Relaxed crystal structures

Cu2Ga2Te3Se (C2), relaxed in HSE06+D3:
{"group": "C2", "cell": {"a": 12.939, "b": 5.871, "c": 5.853, "beta": 116.37}, "sites": [["Cu", "4c", 0.1185, 0, 0.8546], ["Ga", "4c", 0.1218, 0.4756, 0.3821], ["Te", "2a", 0, 0.7409, 0], ["Te", "4c", 0.2499, 0.735, 0.7606], ["Se", "2b", 0, 0.2365, 0.5]]}

Cu2Ga2SeS3 (C2), relaxed in HSE06+D3:
{"group": "C2", "cell": {"a": 11.799, "b": 5.344, "c": 5.372, "beta": 116.77}, "sites": [["Cu", "4c", 0.1323, 0, 0.8681], ["Ga", "4c", 0.1266, 0.4815, 0.3818], ["Se", "2a", 0, 0.7434, 0], ["S", "2b", 0, 0.2393, 0.5], ["S", "4c", 0.2498, 0.2355, 0.2558]]}

CuGa3As2Se2 (P-4m2), relaxed in HSE06+D3:
{"group": "P-4m2", "cell": {"a": 3.933, "c": 11.192}, "sites": [["Cu", "1a", 0, 0, 0], ["Ga", "1d", 0, 0, 0.5], ["Ga", "2f", 0.5, 0.5, 0.2487], ["As", "2g", 0, 0.5, 0.3739], ["Se", "2g", 0, 0.5, 0.8785]]}

CuBeGaSe3 (Cm), relaxed in HSE06+D3:
{"group": "Cm", "cell": {"a": 12.594, "b": 3.786, "c": 5.422, "beta": 115.4}, "sites": [["Cu", "2a", 0, 0, 0], ["Be", "2a", 0.339, 0, 0.3385], ["Ga", "2a", 0.6697, 0, 0.6813], ["Se", "2a", 0.1787, 0, 0.4134], ["Se", "2a", 0.4925, 0, 0.7278], ["Se", "2a", 0.8365, 0, 0.1155]]}

CuBeGaSe3 (C2221), relaxed in HSE06+D3:
{"group": "C222_1", "cell": {"a": 5.395, "b": 16.186, "c": 5.357}, "sites": [["Cu", "4b", 0, 0.9098, 0.25], ["Ga", "4b", 0, 0.5865, 0.25], ["Be", "4b", 0, 0.2509, 0.25], ["Se", "4a", 0.7577, 0, 0], ["Se", "8c", 0.2492, 0.1767, 0.0026]]}
